Relaxed structures: amorphous Fe63P20Ta17

A learned potential made each cell by melting and quenching, and DFT then relaxed it at 0 K.

A cell of the glass, with its volume free (Fe62P19Ta17), relaxed in r2SCAN:
98
Lattice="10.7848 0 0 0 10.7848 0 0 0 10.7848" pbc="T T T"
Fe 4.946 1.445 0.179
Fe 2.533 5.069 0.507
Fe 0.22 7.915 0.487
Fe 6.854 2.862 0.643
Fe 0.272 3.859 0.835
Fe 7.484 0.011 0.926
Fe 4.935 9.925 1.103
Fe 5.043 5.669 1.25
P 9.06 6.804 1.184
Ta 1.067 10.257 1.172
Fe 9.302 1.861 1.325
Fe 2.56 7.513 1.314
Fe 6.927 7.827 1.294
Fe 3.913 3.391 1.591
Fe 8.39 4.665 1.746
P 0.859 1.922 1.931
Fe 3.185 1.093 1.992
Fe 0.5 5.981 1.97
Fe 9.198 9.127 1.984
P 4.753 7.755 2.266
Fe 5.755 1.117 2.432
Fe 3.283 9.432 2.749
P 7.737 2.486 2.786
Fe 5.848 3.917 2.766
Fe 10.162 4.02 3.195
Ta 3.216 5.929 3.22
Fe 6.38 9.315 3.163
Fe 1.988 3.431 3.335
Fe 6.337 6.361 3.251
Fe 8.103 0.2 3.371
Fe 9.234 6.519 3.511
Ta 0.868 8.133 3.555
Fe 10.126 1.749 3.726
P 4.173 2.326 3.671
P 10.325 10.26 3.771
Ta 1.74 0.612 4.135
Fe 7.683 4.498 4.125
Fe 4.626 0.046 4.433
Fe 0.776 5.617 4.426
Fe 4.795 7.952 4.558
Fe 8.888 8.744 4.58
P 2.846 9.259 4.931
Ta 6.431 2.125 4.956
Ta 5.074 4.818 5.237
Fe 0.584 3.111 5.431
P 2.525 4.641 5.486
P 8.964 2.752 5.565
Fe 9.503 4.957 5.563
Fe 9.097 0.415 5.687
Ta 7.444 6.793 5.69
Fe 10.237 7.179 5.838
Ta 6.9 9.923 5.794
Ta 3.358 2.355 5.996
Ta 2.534 7.078 6.093
Ta 0.54 9.474 6.264
P 0.951 1.121 6.531
Fe 7.42 4.179 6.548
P 5.052 6.925 6.567
Fe 2.96 0.014 6.727
Fe 4.615 9.169 6.661
Fe 5.328 0.703 7.023
Fe 7.651 1.659 7.237
Ta 0.655 5.283 7.216
Fe 8.848 8.828 7.2
Fe 5.451 3.109 7.402
Fe 8.533 6.005 7.939
Ta 9.671 3.295 7.968
Ta 3.353 4.528 8.044
Fe 5.988 5.505 8.028
P 2.361 8.928 7.967
Fe 9.945 0.378 8.121
Fe 1.423 2.587 8.073
Fe 6.582 8.038 8.129
P 10.402 7.33 8.162
Fe 4.075 7.523 8.444
Fe 7.468 10.382 8.579
Fe 3.769 1.77 8.68
Fe 1.673 0.34 8.833
Fe 7.264 3.649 8.905
Fe 4.647 10.127 9.013
P 6.137 1.595 9.066
Fe 0.298 9.171 9.17
Ta 1.801 6.769 9.41
P 1.119 4.265 9.514
Fe 8.38 1.569 9.718
P 4.402 5.835 9.859
Ta 8.67 8.144 9.882
Fe 4.96 3.664 10.062
Fe 10.052 5.615 10.068
Fe 0.052 1.833 10.191
Fe 2.623 9.01 10.247
P 6.473 9.226 10.281
Ta 7.107 5.688 10.423
P 8.922 3.667 10.505
Fe 9.681 10.43 10.544
P 3.083 0.354 10.639
Fe 2.41 2.615 10.562
Fe 4.726 7.862 10.701

A cell of the glass, with its volume free (Fe64P21Ta17), relaxed in r2SCAN:
102
Lattice="10.935 0 0 0 10.935 0 0 0 10.935" pbc="T T T"
Ta 7.687 0.144 0.04
Fe 6.113 6.227 0.18
Fe 4.189 4.511 0.327
P 2.284 7.916 0.439
Fe 10.096 0.609 0.928
Fe 10.698 3.643 0.939
P 10.371 6.154 1.118
P 3.165 0.164 1.222
Ta 8.309 4.884 1.428
Fe 2.085 3.9 1.537
Fe 1.417 1.5 1.581
Fe 4.139 2.159 1.614
Fe 8.48 2.225 1.637
Fe 4.771 7.648 1.563
Fe 5.446 10.274 1.718
P 6.346 1.502 1.824
Fe 7.069 8.446 1.872
Fe 9.739 9.333 1.968
Fe 5.732 5.361 2.261
Fe 2.951 6.169 2.259
Fe 2.994 9.042 2.287
Fe 0.919 7.691 2.355
Fe 1.032 10.335 2.606
Fe 7.862 10.747 2.618
P 3.98 4.104 2.67
P 0.571 2.886 3.04
Fe 0.558 5.245 2.98
P 7.621 6.57 3.163
Fe 9.458 3.606 3.368
P 5.063 9.084 3.615
Ta 10.166 0.803 3.656
Fe 5.314 2.449 3.683
Ta 3.505 0.266 3.799
Fe 7.632 2.072 3.89
Fe 7.064 4.408 3.981
Fe 2.542 3.058 4.054
Fe 5.582 6.909 4.106
Fe 9.418 5.871 4.351
Ta 3.115 7.642 4.435
Fe 5.955 0.048 4.515
Ta 7.954 8.649 4.476
P 0.544 6.949 4.577
Fe 0.89 9.289 4.738
Fe 4.483 4.826 4.784
P 8.17 0.149 4.929
Fe 1.478 0.822 4.998
Fe 0.064 3.148 5.272
Fe 2.027 5.23 5.341
P 8.693 3.823 5.523
Fe 4.201 2.406 5.707
Fe 5.633 8.561 5.924
Ta 7.23 6.024 6.006
Fe 9.828 7.684 5.998
Fe 6.586 2.051 6.073
Fe 9.906 10.116 6.183
Fe 8.891 1.691 6.428
Fe 3.184 9.292 6.438
Fe 5.005 0.037 6.675
P 0.073 1.235 6.673
P 5.525 4.199 6.727
Fe 1.386 7.527 6.652
P 2.928 0.823 6.794
Ta 10.501 5.211 6.833
Fe 7.292 10.49 6.902
Ta 2.066 3.251 6.99
Ta 4.1 6.464 6.963
P 7.848 8.247 7.001
Fe 1.112 10.142 7.399
Ta 7.847 3.878 7.913
Fe 10.265 2.852 8.1
Fe 2.04 5.654 8.059
Ta 5.025 2.262 8.322
Fe 8.92 6.703 8.311
Fe 4.749 8.799 8.332
Fe 10.298 8.744 8.38
Fe 1.363 1.299 8.546
Fe 7.612 1.35 8.605
Fe 6.523 7.089 8.625
Fe 3.349 10.746 8.741
Fe 9.865 0.425 8.787
Fe 5.592 4.929 8.85
P 0.3 6.707 8.803
Fe 2.179 8.316 8.792
Fe 7.962 9.361 8.944
P 5.925 10.643 8.9
P 3.442 4.32 9.056
Fe 1.013 3.881 9.495
Fe 9.935 5.086 9.827
P 7.681 5.248 9.932
Ta 4.023 6.792 9.918
Fe 9.025 2.643 10.245
Ta 2.931 2.191 10.325
P 0.308 1.899 10.417
Fe 6.05 8.788 10.544
P 9.781 9.67 10.478
Ta 1.27 10.366 10.524
Fe 5.098 0.76 10.659
Fe 3.791 9.473 10.683
Ta 6.42 3.156 10.803
Ta 8.438 7.555 10.824
Fe 0.116 7.837 10.792
Fe 1.528 5.75 10.922

A cell of the glass, with its volume free (Fe62P19Ta17), relaxed in r2SCAN:
98
Lattice="10.7802 0 0 0 10.7802 0 0 0 10.7802" pbc="T T T"
Fe 6.702 0.318 0.248
Ta 5.399 4.798 0.158
P 2.077 9.819 0.279
Fe 8.83 1.321 0.441
Fe 10.771 10.623 0.394
P 6.936 6.971 0.481
Fe 8.488 9.109 0.913
Fe 9.331 3.643 1.211
Fe 3.031 3.065 1.326
Fe 3.163 8.096 1.258
Fe 3.166 5.538 1.536
P 0.966 4.375 1.59
Ta 9.309 6.44 1.554
Ta 5.885 9.116 1.625
Fe 6.531 2.412 1.93
Fe 4.652 0.85 2.12
Fe 0.986 6.588 2.108
P 10.193 0.875 2.211
Fe 5.319 6.647 2.16
Ta 1.943 0.321 2.484
Fe 7.458 4.67 2.482
Fe 4.82 4.218 2.666
Fe 8.058 10.756 2.663
Fe 7.623 7.694 2.872
Ta 10.195 8.968 2.936
Fe 0.648 2.601 2.995
P 1.822 8.431 3.008
Fe 3.965 9.339 3.193
Fe 8.591 2.384 3.392
Fe 10.218 4.709 3.421
Fe 3.388 2.456 3.571
Fe 2.066 4.552 3.72
Ta 3.465 6.794 4.031
Fe 6.093 10.346 4.029
Fe 6.102 5.548 4.294
Fe 9.265 6.709 4.271
Fe 5.889 7.972 4.333
Ta 5.969 2.368 4.53
Fe 0.92 6.665 4.538
Ta 10.36 0.501 4.702
Fe 4.039 0.502 4.82
Fe 1.994 9.706 4.839
P 1.934 1.348 4.918
Fe 8.169 4.327 4.877
P 4.148 4.377 4.854
P 7.861 0.702 4.98
P 10.212 3.036 5.005
Fe 8.214 9.122 4.987
Fe 10.45 8.64 5.642
Fe 4.383 9.105 5.68
Fe 7.566 6.535 5.915
Fe 3.378 2.616 6.173
Fe 4.798 6.689 6.315
Fe 5.675 4.419 6.529
Fe 8.221 2.352 6.581
Ta 2.426 5.037 6.588
P 0.205 6.659 6.649
P 6.4 8.319 6.617
Fe 6.358 10.656 6.579
Fe 10.305 4.518 6.654
Ta 2.384 7.938 6.77
P 0.853 10.184 6.784
Ta 0.582 1.954 7.099
Fe 9.152 10.715 7.087
P 8.005 4.69 7.17
Fe 5.407 1.988 7.312
Ta 3.294 0.081 7.409
Fe 8.463 8.399 7.51
Fe 10.739 8.45 8.122
Fe 4.733 8.653 8.155
P 4.485 3.973 8.423
Fe 9.541 6.073 8.358
Fe 3.868 6.216 8.535
Fe 2.74 2.356 8.556
P 0.939 3.989 8.597
Ta 6.57 6.442 8.553
Fe 6.711 3.719 8.692
Fe 1.28 6.269 8.67
P 5.529 0.059 8.77
Fe 7.532 1.224 8.793
Ta 9.265 3.404 9.01
Fe 1.174 10.591 9.045
P 9.967 1.06 9.093
Fe 2.622 8.498 9.222
Fe 9.14 9.847 9.51
Fe 6.738 9.003 9.68
Fe 8.745 7.505 9.899
Fe 2.793 4.327 10.046
Ta 4.943 2.072 10.122
Fe 8.033 5.151 10.425
Fe 10.735 5.295 10.435
Fe 4.804 7.461 10.438
P 2.54 6.579 10.474
Fe 4.295 9.992 10.487
Fe 2.692 1.127 10.692
Ta 0.644 2.469 10.748
P 7.332 2.957 10.675
Ta 0.356 8.038 10.688

A cell of the glass, with its volume free (Fe64P21Ta17), relaxed in r2SCAN:
102
Lattice="10.924 0 0 0 10.924 0 0 0 10.924" pbc="T T T"
Fe 3.441 7.557 0.021
P 10.828 10.129 0.062
Fe 0.96 5.563 0.536
Fe 8.062 2.393 0.675
Fe 1.791 3.327 0.888
P 10.001 7 0.87
P 2.941 9.732 0.948
Fe 9.426 4.807 1.007
Fe 3.42 1.122 1.112
Fe 1.317 7.953 1.247
Fe 4.207 3.579 1.509
Ta 5.265 6.361 1.473
Fe 5.076 9.422 1.498
Fe 9.125 10.652 1.604
Ta 10.522 2.051 1.744
Fe 7.661 8.206 1.718
Fe 5.773 1.444 1.777
P 7.601 5.695 1.836
Fe 1.076 10.461 1.877
Fe 2.726 5.669 2.205
Fe 6.478 3.725 2.266
P 6.914 10.431 2.349
Fe 10.278 8.686 2.472
Fe 0.326 4.446 2.665
Fe 3.315 8.062 2.718
Fe 8.021 1.441 2.88
P 2.507 3.424 3.08
Fe 8.808 3.877 3.117
Fe 1.701 1.357 3.174
Fe 9.246 6.532 3.26
Fe 3.687 10.571 3.298
Fe 0.893 6.809 3.431
Fe 4.401 1.966 3.588
Fe 8.342 9.439 3.769
Fe 6.872 5.772 3.943
Fe 5.816 8.993 3.872
Fe 1.499 9.201 3.92
P 4.894 6.974 3.978
Ta 10.397 0.22 4.069
Ta 4.479 4.544 4.166
Fe 6.231 0.528 4.489
Fe 6.724 2.968 4.458
Fe 10.906 3.008 4.724
Fe 1.734 4.779 4.711
P 8.831 2.181 4.867
P 10.463 5.403 4.898
Fe 10.284 8.181 4.993
Fe 2.964 6.668 5.074
P 1.967 0.248 5.204
Fe 7.923 7.56 5.246
Fe 2.695 2.444 5.294
Fe 3.815 8.863 5.31
Fe 8.325 4.643 5.486
Fe 4.268 0.204 5.769
P 8.919 10.126 5.854
Fe 4.96 2.401 6.084
P 1.597 8.124 6.064
P 6.095 4.373 6.229
Fe 6.759 9.497 6.166
Fe 0.291 10.02 6.313
Ta 5.697 6.856 6.454
P 1.288 3.678 6.608
Fe 9.711 1.182 6.676
Fe 7.458 2.377 6.77
Fe 9.406 6.362 6.764
Ta 3.565 4.648 6.935
Fe 0.988 5.963 6.945
Fe 1.221 1.486 7.162
P 4.835 9.191 7.358
Ta 9.872 3.737 7.505
Fe 9.068 8.619 7.478
Ta 2.506 10.155 7.66
Ta 5.864 0.576 7.889
Ta 3.208 7.329 7.949
Fe 7.434 4.822 8.046
Fe 0.382 8.068 8.011
Fe 3.448 1.812 8.054
Fe 8.329 10.83 8.161
Fe 5.464 3.357 8.31
P 7.766 6.984 8.289
Fe 10.773 10.379 8.618
P 10.542 1.732 8.746
Fe 6.639 8.83 8.653
Ta 1.51 3.976 9.043
Fe 7.622 2.16 9.145
Ta 10.037 6.019 9.338
Fe 5.363 6.508 9.343
P 1.541 6.654 9.6
Ta 4.303 9.983 9.809
P 8.481 4.157 9.932
Fe 1.657 9.058 9.919
Ta 1.65 0.987 10.097
Ta 8.944 8.707 10.14
P 3.501 2.976 10.208
Fe 5.154 1.545 10.259
Fe 9.401 0.776 10.378
Fe 10.455 3.214 10.396
Fe 3.471 5.247 10.45
Fe 7.584 6.355 10.539
Ta 6.084 4.05 10.675
Ta 6.998 10.73 10.719
P 6.133 8.266 10.799
